Relaxed structures from a DFT study of the reaction Br* + H* → HBr(g) (recombinative desorption) at two bonded surface atoms (Si-Br and Ge-H) on otherwise H-covered Si(110)

They can include metastable forms and reference structures, such as a clean host or a free molecule. Learned potentials proposed many of the starting structures, and made any amorphous part.

A slab (BrGeH23Si59), relaxed in r2SCAN+rVV10 with the first 24 atoms held:
84
Lattice="11.5311 0 0 0 10.8716 0 0 0 25" pbc="T T F"
H 0 0.499 6
H 3.844 0.499 6
H 7.687 0.499 6
H 1.922 3.578 6
H 5.766 3.578 6
H 9.609 3.578 6
H 0 5.934 6
H 3.844 5.934 6
H 7.687 5.934 6
H 1.922 9.014 6
H 5.766 9.014 6
H 9.609 9.014 6
Si 0 1.359 7.217
Si 3.844 1.359 7.217
Si 7.687 1.359 7.217
Si 1.922 2.718 7.217
Si 5.766 2.718 7.217
Si 9.609 2.718 7.217
Si 0 6.795 7.217
Si 3.844 6.795 7.217
Si 7.687 6.795 7.217
Si 1.922 8.154 7.217
Si 5.766 8.154 7.217
Si 9.609 8.154 7.217
Si 0 0 9.13
Si 3.845 0.001 9.129
Si 7.685 0 9.129
Si 1.924 4.078 9.13
Si 5.765 4.077 9.135
Si 9.607 4.078 9.128
Si -0.001 5.431 9.126
Si 3.844 5.435 9.132
Si 7.687 5.435 9.131
Si 1.923 9.514 9.129
Si 5.765 9.512 9.131
Si 9.608 9.515 9.128
Si 0 1.371 11.041
Si 3.844 1.361 11.047
Si 7.686 1.364 11.046
Si 9.606 2.724 11.049
Si 11.528 6.789 11.042
Si 1.917 8.144 11.04
Si 5.766 8.145 11.047
Si 9.611 8.15 11.04
Si 1.924 2.723 11.051
Si 5.765 2.723 11.063
Si 3.843 6.789 11.055
Si 7.689 6.791 11.051
Si 1.907 9.513 12.946
Si 9.62 9.521 12.948
Si 3.84 10.843 12.939
Si 7.688 10.859 12.949
Si 0.001 0.016 12.956
Si 1.918 4.082 12.974
Si 5.768 4.093 12.991
Si 9.608 4.078 12.973
Si 3.838 5.444 12.991
Si 7.694 5.448 12.986
Si 11.528 5.442 12.969
Si 5.767 9.498 12.966
Ge 3.824 1.34 14.889
Si 7.709 1.337 14.868
Si 11.524 1.368 14.879
Si 1.895 2.728 14.892
Si 5.79 2.662 14.862
Si 9.605 2.71 14.882
Si 3.827 6.829 14.892
Si 7.707 6.832 14.888
Si 11.529 6.819 14.873
Si 5.766 8.148 14.892
Si 1.911 8.171 14.866
Si 9.619 8.176 14.864
H 3.847 0.45 16.14
H 7.686 0.474 16.087
H 11.526 0.487 16.087
H 1.901 3.597 16.106
H 9.593 3.575 16.1
H 3.774 5.978 16.113
H 7.766 5.981 16.109
H 11.526 5.951 16.09
H 5.767 9.041 16.091
H 1.9 9.054 16.071
H 9.628 9.057 16.072
Br 5.804 3.81 16.807

A slab (GeH22Si59), relaxed in r2SCAN+rVV10 with the first 24 atoms held:
82
Lattice="11.5311 0 0 0 10.8716 0 0 0 25" pbc="T T F"
H 0 0.499 6
H 3.844 0.499 6
H 7.687 0.499 6
H 1.922 3.578 6
H 5.766 3.578 6
H 9.609 3.578 6
H 0 5.934 6
H 3.844 5.934 6
H 7.687 5.934 6
H 1.922 9.014 6
H 5.766 9.014 6
H 9.609 9.014 6
Si 0 1.359 7.217
Si 3.844 1.359 7.217
Si 7.687 1.359 7.217
Si 1.922 2.718 7.217
Si 5.766 2.718 7.217
Si 9.609 2.718 7.217
Si 0 6.795 7.217
Si 3.844 6.795 7.217
Si 7.687 6.795 7.217
Si 1.922 8.154 7.217
Si 5.766 8.154 7.217
Si 9.609 8.154 7.217
Si 7.685 0.006 9.13
Si 1.925 4.08 9.124
Si 5.767 4.073 9.138
Si 9.61 4.077 9.129
Si 0 5.435 9.128
Si 3.849 5.434 9.13
Si 7.688 5.431 9.129
Si 1.92 9.514 9.13
Si 5.77 9.513 9.129
Si 9.601 9.514 9.131
Si 3.844 10.866 9.128
Si 11.527 10.87 9.13
Si 3.852 1.37 11.045
Si 7.683 1.363 11.05
Si 11.527 1.364 11.044
Si 1.92 2.721 11.042
Si 3.853 6.794 11.048
Si 11.525 6.81 11.034
Si 5.778 8.143 11.04
Si 1.928 8.151 11.046
Si 5.768 2.733 11.08
Si 9.605 2.723 11.05
Si 7.686 6.772 11.059
Si 9.6 8.156 11.051
Si 1.896 4.133 12.92
Si 0.008 0.005 12.96
Si 7.7 0.021 12.976
Si 9.601 4.077 12.975
Si 3.845 5.443 12.973
Si 7.66 5.413 12.994
Si 11.497 5.466 12.953
Si 1.915 9.507 12.969
Si 5.808 9.492 12.96
Si 9.611 9.52 12.969
Si 3.872 10.811 12.952
Si 5.725 4.03 13.054
Ge 4.047 1.729 14.5
Si 1.93 2.764 14.825
Si 0.036 1.375 14.865
Si 7.66 1.413 14.863
Si 9.628 2.697 14.876
Si 3.839 6.806 14.886
Si 7.688 6.796 14.895
Si 11.523 6.812 14.877
Si 1.919 8.148 14.881
Si 5.767 8.14 14.881
Si 9.602 8.153 14.879
Si 5.893 2.958 15.214
H 2.001 3.624 16.043
H 0.075 0.516 16.086
H 7.717 0.519 16.064
H 9.64 3.578 16.085
H 3.831 5.938 16.101
H 7.707 5.943 16.121
H 11.526 5.923 16.079
H 1.921 9.039 16.082
H 5.756 9.043 16.074
H 9.6 9.027 16.092

A slab (GeH22Si59), relaxed in r2SCAN+rVV10 with the first 24 atoms held:
82
Lattice="11.5311 0 0 0 10.8716 0 0 0 25" pbc="T T F"
H 0 0.499 6
H 3.844 0.499 6
H 7.687 0.499 6
H 1.922 3.578 6
H 5.766 3.578 6
H 9.609 3.578 6
H 0 5.934 6
H 3.844 5.934 6
H 7.687 5.934 6
H 1.922 9.014 6
H 5.766 9.014 6
H 9.609 9.014 6
Si 0 1.359 7.217
Si 3.844 1.359 7.217
Si 7.687 1.359 7.217
Si 1.922 2.718 7.217
Si 5.766 2.718 7.217
Si 9.609 2.718 7.217
Si 0 6.795 7.217
Si 3.844 6.795 7.217
Si 7.687 6.795 7.217
Si 1.922 8.154 7.217
Si 5.766 8.154 7.217
Si 9.609 8.154 7.217
Si 3.841 0.002 9.137
Si 1.924 4.071 9.131
Si 5.766 4.087 9.123
Si 9.615 4.08 9.13
Si 0.01 5.438 9.134
Si 3.838 5.436 9.129
Si 7.691 5.435 9.129
Si 1.92 9.515 9.132
Si 5.76 9.513 9.13
Si 9.608 9.511 9.13
Si 7.685 10.867 9.122
Si 11.529 10.87 9.13
Si 7.689 1.355 11.037
Si 5.758 2.707 11.03
Si 9.612 2.713 11.043
Si 3.831 6.799 11.045
Si 5.756 8.149 11.046
Si 9.61 8.139 11.041
Si 3.842 1.349 11.072
Si 0.003 1.353 11.051
Si 1.923 2.715 11.053
Si 0.009 6.798 11.057
Si 7.678 6.79 11.05
Si 1.928 8.18 11.068
Si 7.709 10.822 12.92
Si 0.009 0.006 12.98
Si 3.903 0.062 13.045
Si 1.904 4.054 12.982
Si 5.731 4.1 12.961
Si 9.599 4.071 12.96
Si 3.804 5.442 12.962
Si 7.683 5.425 12.971
Si 11.527 5.43 12.971
Si 5.767 9.504 12.966
Si 9.641 9.489 12.958
Si 1.959 9.551 13
Si 5.549 2.339 14.475
Si 7.632 1.34 14.815
Si 11.498 1.387 14.88
Si 1.928 2.68 14.881
Si 9.552 2.701 14.862
Si 0.007 6.801 14.878
Si 3.843 6.804 14.877
Si 7.687 6.795 14.877
Si 5.77 8.14 14.88
Si 9.612 8.135 14.877
Si 1.926 8.155 14.892
Ge 3.74 1.106 15.319
H 7.563 0.475 16.03
H 11.488 0.503 16.087
H 1.847 3.591 16.067
H 9.515 3.563 16.082
H 0.015 5.932 16.094
H 3.854 5.91 16.077
H 7.683 5.911 16.084
H 1.913 9 16.123
H 5.776 9.008 16.095
H 9.602 9.019 16.082
